Relaxed structures: Fm-3m KI(100) on Fm-3m RbI(100)

5 cells of KI(100) on 5 of RbI(100), with [03-1] along [01-3]; the film is strained by +4.3% and +4.3% in the plane and −0.9% along its normal. The learned potential PET-MAD placed the film on the substrate, for up to three pairs of terminations. DFT then relaxed up to 6 Å on each side of the interface, with the rest of the substrate held and the rest of the film rigid, and the same atoms of each slab alone.

The interface (55 I, 30 K and 25 Rb atoms), relaxed in r2SCAN+rVV10:
110
Lattice="5.1726 10.3452 0 -10.3452 5.1726 0 0 0 50.4" pbc="T T F"
I -2.587 2.59 7.336
I -7.759 7.763 7.336
I -2.587 7.763 7.336
I 2.586 7.763 7.336
I -2.587 12.936 7.336
Rb 0.001 0.005 7.36
Rb -5.171 5.177 7.36
Rb 0.001 5.177 7.36
Rb -5.171 10.35 7.36
Rb 0.001 10.35 7.36
I -0.005 0.002 11.006
Rb -2.576 2.596 10.999
I -5.178 5.175 11.006
I -0.005 5.175 11.006
Rb -7.748 7.769 10.999
Rb -2.576 7.769 10.999
Rb 2.597 7.769 10.999
I -5.178 10.347 11.006
I -0.005 10.347 11.006
Rb -2.576 12.942 10.999
Rb 0 0 14.664
I -2.586 2.586 14.664
Rb -5.173 5.173 14.664
Rb 0 5.173 14.664
I -7.759 7.759 14.664
I -2.586 7.759 14.664
I 2.586 7.759 14.664
Rb -5.173 10.345 14.664
Rb 0 10.345 14.664
I -2.586 12.931 14.664
Rb -2.589 12.913 18.236
Rb -2.612 2.563 18.345
I -5.152 5.167 18.338
I -0.003 5.165 18.316
Rb -7.75 7.718 18.345
Rb 2.61 7.749 18.347
Rb -2.599 7.768 18.348
I -5.204 10.315 18.343
I 0.005 10.309 18.337
I 5.152 10.354 18.342
I -2.596 12.901 21.726
Rb 0.003 5.135 21.848
Rb 0.005 0.011 22.003
Rb -5.132 5.13 22.008
Rb -5.22 10.324 22.008
Rb -0.016 10.274 22.009
I -2.664 2.554 22.065
I -7.758 7.644 22.066
I 2.651 7.732 22.073
I -2.592 7.801 22.073
I -0.468 1.449 25.634
K -4.073 2.067 25.616
I -3.713 5.577 25.639
K -7.304 6.247 25.612
K 4.034 8.193 25.612
I 0.426 8.811 25.644
K -3.083 9.181 25.617
I -6.689 9.857 25.638
K -0.038 5.142 25.835
I -2.607 12.879 25.785
K -0.524 1.467 29.123
K -3.683 5.63 29.133
I -7.269 6.193 29.119
I 4.082 8.226 29.119
K 0.484 8.782 29.131
I -3.126 9.226 29.122
K -6.711 9.793 29.13
I 1.045 12.368 29.121
I -0.026 5.123 29.18
K -2.608 12.881 29.158
I -0.545 1.495 32.619
K -0.028 5.116 32.619
I -3.649 5.633 32.619
K -7.27 6.15 32.619
K 4.11 8.219 32.619
I 0.489 8.736 32.619
K -3.132 9.254 32.619
I -6.753 9.771 32.619
K 1.006 12.357 32.619
I -2.615 12.875 32.619
K -0.545 1.495 36.093
I -0.028 5.116 36.093
K -3.649 5.633 36.093
I -7.27 6.15 36.093
I 4.11 8.219 36.093
K 0.489 8.736 36.093
I -3.132 9.254 36.093
K -6.753 9.771 36.093
I 1.006 12.357 36.093
K -2.615 12.875 36.093
I -0.551 1.492 39.565
K -0.016 5.124 39.581
I -3.655 5.631 39.565
K -7.258 6.158 39.581
I 0.483 8.734 39.565
K -3.119 9.262 39.581
I -6.758 9.769 39.565
K 1.019 12.365 39.581
I -2.62 12.872 39.565
K -6.223 13.4 39.581
K -0.542 1.495 43.016
K -3.646 5.633 43.016
K 0.492 8.737 43.016
K -6.75 9.771 43.016
K -2.611 12.875 43.016
I -0.026 5.114 43.064
I -7.268 6.148 43.064
I -3.13 9.252 43.064
I 1.008 12.355 43.064
I -6.234 13.39 43.064

The strained slab of Fm-3m KI(100) alone (30 I and 30 K atoms), relaxed in r2SCAN+rVV10:
60
Lattice="5.1726 10.3452 0 -10.3452 5.1726 0 0 0 30.72" pbc="T T F"
I -0.526 1.496 6.648
I -3.637 5.631 6.65
I 0.502 8.733 6.65
I -6.733 9.779 6.648
I -2.594 12.872 6.646
K -0.003 5.114 6.713
K -7.251 6.151 6.714
K -3.113 9.253 6.71
K 1.022 12.36 6.711
K -6.21 13.394 6.707
K -0.542 1.497 10.131
K -3.66 5.635 10.129
K 0.489 8.731 10.131
K -6.75 9.775 10.13
K -2.61 12.867 10.135
I -0.022 5.112 10.158
I -7.268 6.154 10.156
I -3.132 9.251 10.157
I 1.007 12.356 10.156
I -6.23 13.397 10.15
I -0.545 1.495 13.63
K -0.028 5.116 13.63
I -3.649 5.633 13.63
K -7.27 6.15 13.63
K 4.11 8.219 13.63
I 0.489 8.736 13.63
K -3.132 9.254 13.63
I -6.753 9.771 13.63
K 1.006 12.357 13.63
I -2.615 12.875 13.63
K -0.545 1.495 17.104
I -0.028 5.116 17.104
K -3.649 5.633 17.104
I -7.27 6.15 17.104
I 4.11 8.219 17.104
K 0.489 8.736 17.104
I -3.132 9.254 17.104
K -6.753 9.771 17.104
I 1.006 12.357 17.104
K -2.615 12.875 17.104
I -0.551 1.492 20.576
K -0.016 5.124 20.592
I -3.655 5.631 20.576
K -7.258 6.158 20.592
I 0.483 8.734 20.576
K -3.119 9.262 20.592
I -6.758 9.769 20.576
K 1.019 12.365 20.592
I -2.62 12.872 20.576
K -6.223 13.4 20.592
K -0.542 1.495 24.026
K -3.646 5.633 24.026
K 0.492 8.737 24.026
K -6.75 9.771 24.026
K -2.611 12.875 24.026
I -0.026 5.114 24.074
I -7.268 6.148 24.074
I -3.13 9.252 24.074
I 1.008 12.355 24.074
I -6.234 13.39 24.074
